Relaxed structures from a DFT study of an ordered monolayer of the amine C12H27N (R-NH2 → RNH2*, R = dodecyl) on bare Cu2O(111)

They can include metastable forms, forms that only their symmetry keeps from distorting, and reference structures, such as a clean host or a free molecule. Many lattices were held, and may come from another functional. Learned potentials proposed many of the starting structures, and made any amorphous part.

A slab (36 C, 32 Cu, 81 H, 3 N and 16 O atoms), relaxed in rev-vdW-DF2 with the first 24 atoms held:
168
Lattice="0 10.3618 0 -5.9824 0 0 0 0 48" pbc="T T F"
O -2.482 1.739 1
O -5.474 6.92 1
Cu -1.04 2.603 1.627
Cu -4.031 7.784 1.627
Cu -2.604 0.077 1.687
Cu -3.858 2.662 1.716
Cu -5.595 5.258 1.687
Cu -0.867 7.843 1.716
O -5.477 3.472 2.111
O -2.486 8.653 2.111
Cu -2.011 4.684 2.224
Cu -5.002 9.865 2.224
O -0.15 0.395 3.472
O -3.141 5.576 3.472
Cu -5.933 3.676 3.914
Cu -2.941 8.857 3.914
Cu -4.649 1.229 4.211
Cu -1.657 1.218 4.158
Cu -4.649 6.399 4.158
Cu -1.658 6.41 4.211
Cu -3.211 3.872 4.253
Cu -0.219 9.053 4.253
O -3.14 2.11 4.836
O -0.149 7.291 4.836
O -0.268 3.851 5.769
O -3.207 8.995 5.777
Cu -0.248 2.134 6.524
Cu -4.758 4.69 6.548
Cu -1.755 4.704 6.53
Cu -4.688 9.873 6.514
Cu -1.715 9.861 6.514
Cu -3.209 7.288 6.557
Cu -3.237 2.086 6.674
Cu -0.172 7.263 6.683
O -0.212 0.386 7.204
O -3.257 5.555 7.269
O -3.349 2.088 8.515
O -0.18 7.257 8.535
Cu -3.354 0.275 8.93
Cu -4.939 2.99 8.881
Cu -1.757 2.961 8.944
Cu -1.772 8.15 8.933
Cu -0.203 5.456 8.996
Cu -4.597 8.151 8.999
Cu -0.373 0.334 9.061
Cu -3.116 5.488 9.133
O -0.352 3.801 9.801
O -3.171 9.013 9.777
N -0.819 0.212 10.946
H -1.79 10.212 10.901
H -1.884 4.76 11.022
N -2.8 5.239 11.024
H -0.853 1.159 11.345
H -5.912 8.708 11.27
H -3.473 4.534 11.407
H -4.215 2.184 11.486
H -5.36 3.358 11.455
H -3.523 7.144 11.588
H -1.778 6.933 11.735
C -0.008 9.674 11.802
H -4.964 10.076 11.844
C -2.746 6.431 11.912
N -4.56 3.001 12.006
H -1.605 9.038 13.111
C -0.584 9.459 13.198
H -3.724 0.835 13.419
H -5.899 2.105 13.442
C -4.92 2.633 13.377
H -1.825 4.217 13.412
C -2.932 6.085 13.388
H -3.933 5.627 13.517
H -5.592 7.554 13.471
H -0.688 0.066 13.723
H -0.88 5.626 13.921
C -3.851 1.756 14.023
H -2.879 2.283 13.985
H -5.042 3.56 13.969
C -1.881 5.156 13.996
H -2.956 7.031 13.962
C -5.678 8.517 14.01
H -4.651 8.932 14.043
H -1.191 7.819 15.418
C -0.173 8.257 15.439
H -5.19 0.902 15.492
C -4.192 1.382 15.465
H -3.206 4.374 15.511
C -2.197 4.828 15.458
H -3.079 9.885 15.536
H -1.112 2.956 15.559
H -5.115 6.375 15.646
H -2.268 5.771 16.036
H -0.269 9.218 15.981
C -3.177 0.452 16.131
H -2.175 0.925 16.119
H -4.289 2.306 16.068
C -1.196 3.896 16.139
H -0.188 4.354 16.119
C -5.211 7.328 16.202
H -4.196 7.772 16.208
C -3.56 0.104 17.57
H -2.588 3.115 17.6
C -1.576 3.567 17.584
H -0.662 6.578 17.645
C -5.631 7.027 17.64
H -4.57 10.009 17.575
H -0.508 1.687 17.702
H -2.494 8.583 17.697
H -4.564 5.15 17.768
H -3.654 1.038 18.157
H -1.661 4.506 18.165
H -5.718 7.973 18.209
C -0.594 2.626 18.282
H -5.565 3.078 18.272
C -4.652 6.09 18.349
H -3.641 6.544 18.334
C -2.582 9.525 18.273
H -1.57 9.976 18.27
H -1.998 1.846 19.733
C -0.986 2.298 19.723
H -4.006 8.763 19.712
C -2.992 9.209 19.712
H -5.9 0.42 19.839
H -0.057 5.298 19.812
C -5.031 5.757 19.791
H -3.947 3.887 19.876
H -1.939 7.324 19.878
H -1.074 3.238 20.303
H -3.084 10.155 20.28
C -0.004 1.359 20.421
H -4.975 1.813 20.406
H -3.023 5.282 20.436
H -5.116 6.693 20.377
C -2.029 8.273 20.441
H -1.014 8.719 20.44
C -4.03 4.82 20.467
H -1.394 0.571 21.883
C -0.384 1.025 21.864
H -5.386 4.012 21.949
C -4.379 4.473 21.914
H -3.458 7.518 21.881
C -2.447 7.971 21.881
H -5.302 9.509 21.949
H -3.306 2.599 21.966
H -1.382 6.094 22.057
H -2.545 8.92 22.443
C -5.375 0.077 22.542
H -4.365 0.529 22.517
H -0.463 1.959 22.453
H -2.36 3.984 22.508
H -4.456 5.402 22.51
C -3.366 3.528 22.563
C -1.478 7.045 22.617
H -0.466 7.496 22.616
C -3.697 3.185 24.015
H -0.771 9.647 24.035
C -5.75 10.101 23.984
H -4.699 2.732 24.095
H -2.897 6.281 24.056
C -1.893 6.744 24.058
H -0.799 4.867 24.269
H -2.972 2.472 24.439
H -5.038 9.39 24.433
H -5.764 0.643 24.615
H -3.692 4.086 24.65
H -2.001 7.695 24.612
C -0.904 5.836 24.786
H -5.885 6.297 24.828
H -1.222 5.631 25.819

A slab (36 C, 32 Cu, 81 H, 3 N and 16 O atoms), relaxed in rev-vdW-DF2 with the first 24 atoms held:
168
Lattice="0 10.3618 0 -5.9824 0 0 0 0 48" pbc="T T F"
O -2.482 1.739 1
O -5.474 6.92 1
Cu -1.04 2.603 1.627
Cu -4.031 7.784 1.627
Cu -2.604 0.077 1.687
Cu -3.858 2.662 1.716
Cu -5.595 5.258 1.687
Cu -0.867 7.843 1.716
O -5.477 3.472 2.111
O -2.486 8.653 2.111
Cu -2.011 4.684 2.224
Cu -5.002 9.865 2.224
O -0.15 0.395 3.472
O -3.141 5.576 3.472
Cu -5.933 3.676 3.914
Cu -2.941 8.857 3.914
Cu -4.649 1.229 4.211
Cu -1.657 1.218 4.158
Cu -4.649 6.399 4.158
Cu -1.658 6.41 4.211
Cu -3.211 3.872 4.253
Cu -0.219 9.053 4.253
O -3.14 2.11 4.836
O -0.149 7.291 4.836
O -0.244 3.83 5.771
O -3.232 9.014 5.773
Cu -0.233 2.12 6.54
Cu -4.733 4.687 6.512
Cu -1.729 4.697 6.511
Cu -3.217 7.304 6.542
Cu -4.716 9.885 6.51
Cu -1.743 9.863 6.536
Cu -3.183 2.072 6.682
Cu -0.173 7.281 6.677
O -0.238 0.377 7.229
O -3.234 5.559 7.222
O -3.222 2.072 8.532
O -0.201 7.31 8.523
Cu -4.799 3.004 8.915
Cu -1.67 3.013 8.945
Cu -1.801 8.206 8.886
Cu -3.154 0.274 9.015
Cu -0.194 5.513 8.976
Cu -4.614 8.172 9.023
Cu -0.096 0.32 9.087
Cu -3.233 5.472 9.085
O -0.24 3.853 9.735
O -3.186 8.986 9.845
N -5.793 0.236 10.989
N -3.052 5.487 11.018
H -4.77 0.175 11.104
H -2.035 5.397 11.169
H -0.134 2.302 11.309
H -3.315 6.435 11.321
H -0.221 9.699 11.35
H -2.17 8.494 11.445
H -3.333 3.482 11.523
H -4.815 4.449 11.513
H -0.846 7.489 11.592
H -1.472 1.236 11.748
C -0.371 1.341 11.795
C -3.758 4.455 11.828
N -1.315 8.304 11.997
C -5.892 1.356 13.249
H -4.8 1.55 13.293
C -3.621 4.658 13.336
H -4.246 6.749 13.418
C -1.523 8.188 13.439
H -0.49 3.414 13.539
H -2.266 10.214 13.461
H -2.556 4.83 13.59
H -0.067 0.366 13.718
H -5.545 5.581 13.699
H -3.529 8.995 13.67
H -3.898 3.712 13.839
H -1.889 7.185 13.755
H -1.759 2.244 13.897
C -4.478 5.787 13.918
H -0.546 8.324 13.94
C -0.674 2.431 14.019
C -2.49 9.252 13.958
C -4.282 5.94 15.43
C -0.358 2.528 15.508
C -2.376 9.416 15.474
H -3.099 1.093 15.561
H -3.218 6.168 15.635
H -4.978 7.984 15.583
H -5.265 2.748 15.655
H -1.031 4.572 15.705
H -1.323 9.657 15.721
H -4.477 4.965 15.919
H -0.246 6.773 15.886
H -4.341 10.243 15.891
H -0.533 1.546 15.989
H -2.278 3.367 16.031
H -2.581 8.447 15.97
C -3.278 0.129 16.077
C -5.163 7.01 16.075
C -1.207 3.595 16.198
C -3.038 0.301 17.578
C -4.94 7.16 17.581
H -1.969 0.538 17.747
H -3.731 2.348 17.731
C -0.955 3.738 17.696
H -5.658 9.199 17.71
H -1.667 5.775 17.826
H -3.875 7.403 17.772
H -5.871 3.979 17.874
H -0.909 7.98 18.041
H -4.971 1.141 18.083
H -5.118 6.188 18.08
H -3.211 9.695 18.088
C -3.9 1.377 18.238
H -1.13 2.765 18.196
H -2.902 4.559 18.159
C -5.827 8.23 18.22
C -1.837 4.807 18.339
C -3.622 1.528 19.733
C -5.593 8.403 19.721
H -0.326 0.08 19.832
C -1.606 4.983 19.838
H -2.55 1.766 19.883
H -4.322 3.568 19.915
H -2.339 7.016 19.934
H -4.528 8.651 19.9
H -0.543 5.239 20.02
H -3.782 0.553 20.234
H -5.764 7.437 20.234
H -1.56 9.228 20.175
H -5.55 2.35 20.268
H -3.563 5.792 20.281
C -4.479 2.593 20.416
H -1.773 4.017 20.353
C -0.495 9.478 20.352
C -2.501 6.054 20.46
H -0.978 1.343 21.919
C -4.198 2.742 21.912
C -0.264 9.669 21.852
C -2.274 6.252 21.957
H -3.014 8.279 22.03
H -5.182 9.919 22.032
H -3.134 3.015 22.061
H -4.982 4.752 22.085
H -1.213 6.516 22.136
H -2.212 0.139 22.289
H -4.327 1.761 22.409
H -4.233 7.057 22.389
H -0.44 8.711 22.378
C -1.149 0.395 22.462
H -0.17 3.486 22.465
H -2.435 5.292 22.485
C -5.091 3.776 22.596
C -3.175 7.326 22.568
C -0.91 0.607 23.956
C -4.801 3.952 24.087
C -2.941 7.533 24.064
H -5.835 0.85 24.156
H -3.753 4.282 24.217
H -5.683 5.939 24.288
H -1.893 7.807 24.266
H -1.524 1.432 24.353
H -3.582 8.333 24.468
H -1.155 10.062 24.532
H -4.874 2.971 24.591
H -3.154 6.613 24.631
H -0.812 4.608 24.677
C -5.747 4.945 24.761
H -5.518 5.067 25.831

A slab (36 C, 32 Cu, 81 H, 3 N and 16 O atoms), relaxed in rev-vdW-DF2 with the first 24 atoms held:
168
Lattice="0 10.3618 0 -5.9824 0 0 0 0 48" pbc="T T F"
O -2.482 1.739 1
O -5.474 6.92 1
Cu -1.04 2.603 1.627
Cu -4.031 7.784 1.627
Cu -2.604 0.077 1.687
Cu -3.858 2.662 1.716
Cu -5.595 5.258 1.687
Cu -0.867 7.843 1.716
O -5.477 3.472 2.111
O -2.486 8.653 2.111
Cu -2.011 4.684 2.224
Cu -5.002 9.865 2.224
O -0.15 0.395 3.472
O -3.141 5.576 3.472
Cu -5.933 3.676 3.914
Cu -2.941 8.857 3.914
Cu -4.649 1.229 4.211
Cu -1.657 1.218 4.158
Cu -4.649 6.399 4.158
Cu -1.658 6.41 4.211
Cu -3.211 3.872 4.253
Cu -0.219 9.053 4.253
O -3.14 2.11 4.836
O -0.149 7.291 4.836
O -0.226 3.849 5.772
O -3.24 8.992 5.771
Cu -0.23 2.132 6.513
Cu -4.718 4.687 6.544
Cu -1.712 4.696 6.533
Cu -3.223 7.278 6.541
Cu -4.715 9.876 6.522
Cu -1.753 9.871 6.506
Cu -3.19 2.123 6.685
Cu -0.215 7.256 6.675
O -0.246 0.392 7.195
O -3.214 5.542 7.263
O -3.221 2.129 8.538
O -0.279 7.266 8.519
Cu -3.267 0.275 8.856
Cu -4.683 8.185 8.884
Cu -1.847 8.199 8.905
Cu -0.426 0.434 9.048
Cu -4.778 3.031 9.014
Cu -1.662 3.047 9.014
Cu -0.234 5.464 8.992
Cu -3.162 5.693 9.126
O -3.277 9.01 9.738
O -0.218 3.834 9.845
H -3.537 1.398 10.94
N -0.568 0.458 10.97
N -3.234 6.005 11.05
H -3.48 7.006 11.121
H -0.711 8.742 11.169
H -1.537 0.686 11.285
H -5.967 1.243 11.294
H -5.059 9.385 11.339
H -4.04 5.464 11.396
H -1.24 6.413 11.547
H -1.662 4.708 11.568
C -0.129 9.563 11.625
N -3.345 1.281 11.947
C -2.025 5.705 11.866
H -4.505 3.073 12.228
H -3.935 0.507 12.262
H -2.764 3.181 12.575
C -3.645 2.525 12.675
C -0.301 9.564 13.143
C -2.257 5.779 13.377
H -5.406 7.596 13.395
H -1.343 9.304 13.407
H -0.142 0.225 13.536
H -3.215 5.277 13.619
H -4.271 8.932 13.612
H -2.372 6.832 13.701
H -0.997 4.069 13.785
C -5.31 8.61 13.831
H -0.175 5.617 13.989
C -3.928 2.281 14.155
C -1.135 5.098 14.173
H -4.898 1.757 14.264
H -2.764 0.476 14.464
H -4.065 3.262 14.645
H -1.863 1.969 14.736
C -2.849 1.489 14.897
C -5.512 8.55 15.341
H -0.533 8.134 15.56
C -1.405 5.035 15.679
H -4.416 6.708 15.659
H -5.52 9.581 15.747
H -2.396 4.567 15.848
H -3.453 8.174 15.881
H -0.268 3.231 16.051
H -1.486 6.062 16.086
C -4.452 7.734 16.075
H -5.336 4.721 16.31
C -3.131 1.38 16.395
H -4.132 0.927 16.547
C -0.347 4.255 16.465
H -2.039 9.904 16.739
H -3.195 2.396 16.831
H -1.087 1.009 17.003
C -2.09 0.565 17.162
C -4.697 7.67 17.58
H -5.694 7.222 17.767
H -3.572 5.854 17.926
C -0.635 4.171 17.965
H -4.75 8.699 17.985
H -1.631 3.709 18.12
H -2.643 7.338 18.173
H -5.495 2.355 18.331
C -3.638 6.879 18.342
H -0.71 5.193 18.384
H -4.572 3.839 18.596
C -2.374 0.482 18.662
C -5.569 3.378 18.748
H -3.374 0.03 18.821
H -1.265 9.019 19.026
H -2.437 1.506 19.08
H -0.33 0.135 19.285
C -1.33 10.043 19.441
C -3.914 6.802 19.842
H -4.909 6.343 20.005
C -5.86 3.294 20.248
H -2.788 4.989 20.195
H -3.984 7.827 20.256
H -0.873 2.829 20.4
H -1.866 6.474 20.457
H -4.731 1.482 20.611
C -2.861 6.011 20.615
H -5.938 4.316 20.665
H -3.816 2.969 20.885
C -1.621 9.967 20.94
C -4.811 2.504 21.032
H -2.616 9.504 21.096
H -1.698 0.631 21.35
H -0.491 8.159 21.315
H -5.56 9.65 21.572
C -0.571 9.184 21.727
C -3.149 5.925 22.112
H -4.146 5.465 22.265
C -5.108 2.409 22.529
H -2.03 4.111 22.466
H -3.222 6.947 22.532
H -0.123 1.948 22.676
H -1.108 5.592 22.74
H -3.992 0.591 22.87
C -2.102 5.13 22.892
H -5.181 3.428 22.958
H -3.069 2.066 23.165
C -0.861 9.104 23.227
C -4.065 1.605 23.306
H -1.847 8.625 23.385
H -5.689 7.315 23.592
H -0.954 10.128 23.639
H -4.793 8.815 23.847
C -5.777 8.335 24.009
C -2.41 5.044 24.385
H -3.387 4.562 24.558
C -4.377 1.501 24.798
H -2.454 6.048 24.838
H -1.648 4.463 24.929
H -5.366 1.043 24.963
H -3.631 0.889 25.329
H -4.391 2.496 25.272
C -0.086 8.256 25.507
H -1.055 7.766 25.696
H -5.295 7.682 26.041
H -0.129 9.26 25.958

A slab (12 C, 16 Cu, 27 H, 1 N and 8 O atoms), relaxed in rev-vdW-DF2 with the first 12 atoms held:
64
Lattice="2.9912 -5.1809 0 2.9912 5.1809 0 0 0 48" pbc="T T F"
O 3.5 1.739 1
Cu 1.951 -2.578 1.627
Cu 3.378 0.077 1.687
Cu 2.124 2.662 1.716
O 3.496 -1.709 2.111
Cu 0.98 -0.497 2.224
O 2.842 -4.786 3.472
Cu 3.041 -1.505 3.914
Cu 1.334 1.229 4.211
Cu 4.325 1.218 4.158
Cu 2.772 3.872 4.253
O 2.842 2.11 4.836
O 2.758 -1.344 5.772
Cu 2.766 -3.054 6.534
Cu 1.28 -0.476 6.517
Cu 4.246 -0.484 6.516
Cu 2.785 2.121 6.684
O 5.753 0.381 7.212
O 2.737 2.179 8.533
Cu 4.178 -2.062 8.968
Cu 1.295 -2.048 8.961
Cu 2.722 0.375 9.014
Cu 2.719 -4.703 9.069
O 2.739 -1.283 9.819
N 2.587 -4.3 10.957
H 2.748 -3.279 10.97
H 4.593 0.737 11.223
H 2.906 3.376 11.337
H 1.488 0.118 11.478
C 0.484 0.189 11.93
C 2.962 3.978 12.266
H 4.917 -1.131 12.657
H 1.88 -2.012 12.871
H 0.559 0.791 12.855
H 3.23 1.25 12.912
C 3.856 3.292 13.298
C 3.324 1.941 13.773
H 0.985 -1.225 14.177
H 2.294 2.074 14.161
H 3.568 -0.742 14.493
H 5.224 1.177 14.478
C 4.19 1.301 14.858
C 3.672 -0.049 15.351
H 4.27 1.997 15.715
H 2.65 0.08 15.762
H 2.595 4.359 15.997
H 3.961 -2.738 16.094
C 4.568 -0.684 16.413
C 4.053 -2.025 16.936
H 3.028 -1.893 17.335
H 4.683 0.02 17.26
H 2.982 2.436 17.619
H 1.347 0.497 17.7
C 1.955 2.552 18.02
C 1.468 1.201 18.546
H 2.038 3.264 18.863
H 3.451 -3.86 18.988
H 3.41 0.461 19.135
H 1.792 -1.489 19.307
C 2.407 0.586 19.585
C 1.916 -0.757 20.122
H 2.537 1.297 20.422
H 0.938 -0.651 20.62
H 2.619 -1.186 20.853

A slab (12 C, 16 Cu, 27 H, 1 N and 8 O atoms), relaxed in rev-vdW-DF2 with the first 12 atoms held:
64
Lattice="2.9912 -5.1809 0 2.9912 5.1809 0 0 0 48" pbc="T T F"
O 3.5 1.739 1
Cu 1.951 -2.578 1.627
Cu 3.378 0.077 1.687
Cu 2.124 2.662 1.716
O 3.496 -1.709 2.111
Cu 0.98 -0.497 2.224
O 2.842 -4.786 3.472
Cu 3.041 -1.505 3.914
Cu 1.334 1.229 4.211
Cu 4.325 1.218 4.158
Cu 2.772 3.872 4.253
O 2.842 2.11 4.836
O 2.755 -1.352 5.773
Cu 2.763 -3.064 6.526
Cu 1.271 -0.488 6.513
Cu 4.249 -0.498 6.516
Cu 2.775 2.073 6.683
O 5.753 0.379 7.215
O 2.7 2.044 8.533
Cu 4.091 -2.271 8.959
Cu 2.664 0.233 8.977
Cu 4.269 2.934 9.018
Cu 5.683 0.283 9.073
O 2.707 -1.404 9.822
H 4.434 -0.411 10.969
N 5.399 -0.037 10.961
H 3.026 4.364 11.226
H 1.588 1.559 11.37
H 2.128 -3.196 11.482
C 2.556 -4.105 11.938
C 1.025 1.316 12.294
H 1.467 0.38 12.694
H 3.779 -1.801 12.885
H 4.973 0.843 12.855
H 3.264 2.887 12.951
C 4.164 -2.744 13.322
C 2.608 2.638 13.809
H 3.517 -2.959 14.195
H 2.992 1.678 14.21
H 1.835 -1.023 14.536
H 5.335 -0.504 14.492
C 2.733 3.717 14.885
C 1.17 -1.255 15.391
H 2.078 3.457 15.739
H 1.548 -2.205 15.82
H 0.914 0.804 16.003
H 3.377 0.31 16.13
C 1.282 -0.147 16.437
C 2.7 0.06 16.97
H 0.603 -0.373 17.282
H 3.077 -0.894 17.389
H 2.403 2.103 17.614
H 4.888 1.599 17.731
C 2.789 1.153 18.036
C 4.202 1.383 18.574
H 2.115 0.899 18.876
H 4.575 0.448 19.038
H 3.919 3.454 19.122
H 3.414 -2.22 19.325
C 4.283 2.522 19.593
C 2.703 -2.441 20.139
H 3.589 2.313 20.428
H 3.069 -3.341 20.66
H 2.74 -1.603 20.853

A slab (12 C, 16 Cu, 27 H, 1 N and 8 O atoms), relaxed in rev-vdW-DF2 with the first 12 atoms held:
64
Lattice="2.9912 -5.1809 0 2.9912 5.1809 0 0 0 48" pbc="T T F"
O 3.5 1.739 1
Cu 1.951 -2.578 1.627
Cu 3.378 0.077 1.687
Cu 2.124 2.662 1.716
O 3.496 -1.709 2.111
Cu 0.98 -0.497 2.224
O 2.842 -4.786 3.472
Cu 3.041 -1.505 3.914
Cu 1.334 1.229 4.211
Cu 4.325 1.218 4.158
Cu 2.772 3.872 4.253
O 2.842 2.11 4.836
O 2.759 -1.34 5.772
Cu 2.767 -3.053 6.531
Cu 1.278 -0.474 6.522
Cu 4.252 -0.479 6.508
Cu 2.774 2.127 6.68
O 5.753 0.387 7.221
O 2.724 2.177 8.528
Cu 1.293 -2.046 8.91
Cu 4.167 -2.087 8.987
Cu 2.71 0.37 8.984
Cu 5.623 0.471 9.079
O 2.729 -1.281 9.788
H 2.132 -3.35 10.963
N 5.37 0.828 10.971
H 4.536 0.313 11.29
H 3.592 3.733 11.296
H 1.426 1.014 11.376
C 0.537 0.612 11.892
C 0.738 -0.86 12.225
H 1.796 -1.008 12.51
H 3.376 -3.984 12.821
H 3.032 1.683 12.856
H 4.754 -1.361 13.03
C 2.828 3.784 13.337
C 3.194 2.35 13.725
H 4.281 2.305 13.942
H 2.914 4.435 14.23
H 2.614 -0.279 14.423
H 1.335 1.881 14.737
C 2.424 1.817 14.931
C 2.793 0.379 15.296
H 3.882 0.321 15.495
H 2.611 2.475 15.802
H 2.19 -2.257 15.993
H 0.938 -0.092 16.305
C 2.026 -0.159 16.503
C 2.388 -1.6 16.863
H 3.478 -1.669 17.048
H 2.212 0.495 17.376
H 4.797 0.953 17.583
H 3.532 3.12 17.892
C 1.631 -2.128 18.081
C 4.985 1.615 18.451
H 3.082 -3.63 18.649
H 1.826 -1.467 18.947
H 4.38 -1.035 19.17
H 3.132 1.16 19.47
C 4.22 1.085 19.665
C 4.584 -0.357 20.016
H 5.657 -0.447 20.256
H 4.417 1.741 20.532
H 4.015 -0.723 20.884

A slab (16 Cu and 8 O atoms), relaxed in rev-vdW-DF2 with the first 12 atoms held:
24
Lattice="2.9912 -5.1809 0 2.9912 5.1809 0 0 0 48" pbc="T T F"
O 3.5 1.739 1
Cu 1.951 -2.578 1.627
Cu 3.378 0.077 1.687
Cu 2.124 2.662 1.716
O 3.496 -1.709 2.111
Cu 0.98 -0.497 2.224
O 2.842 -4.786 3.472
Cu 3.041 -1.505 3.914
Cu 1.334 1.229 4.211
Cu 4.325 1.218 4.158
Cu 2.772 3.872 4.253
O 2.842 2.11 4.836
O 2.753 -1.385 5.766
Cu 1.254 -0.465 6.396
Cu 2.777 -3.096 6.515
Cu 4.267 -0.534 6.456
Cu 2.83 1.881 6.693
O 5.735 0.355 7.192
O 2.843 1.509 8.54
Cu 3.091 4.37 8.658
Cu 4.344 -2.682 9.049
Cu 2.738 -0.288 9.042
Cu 4.372 2.397 9.112
O 2.847 -1.95 9.782
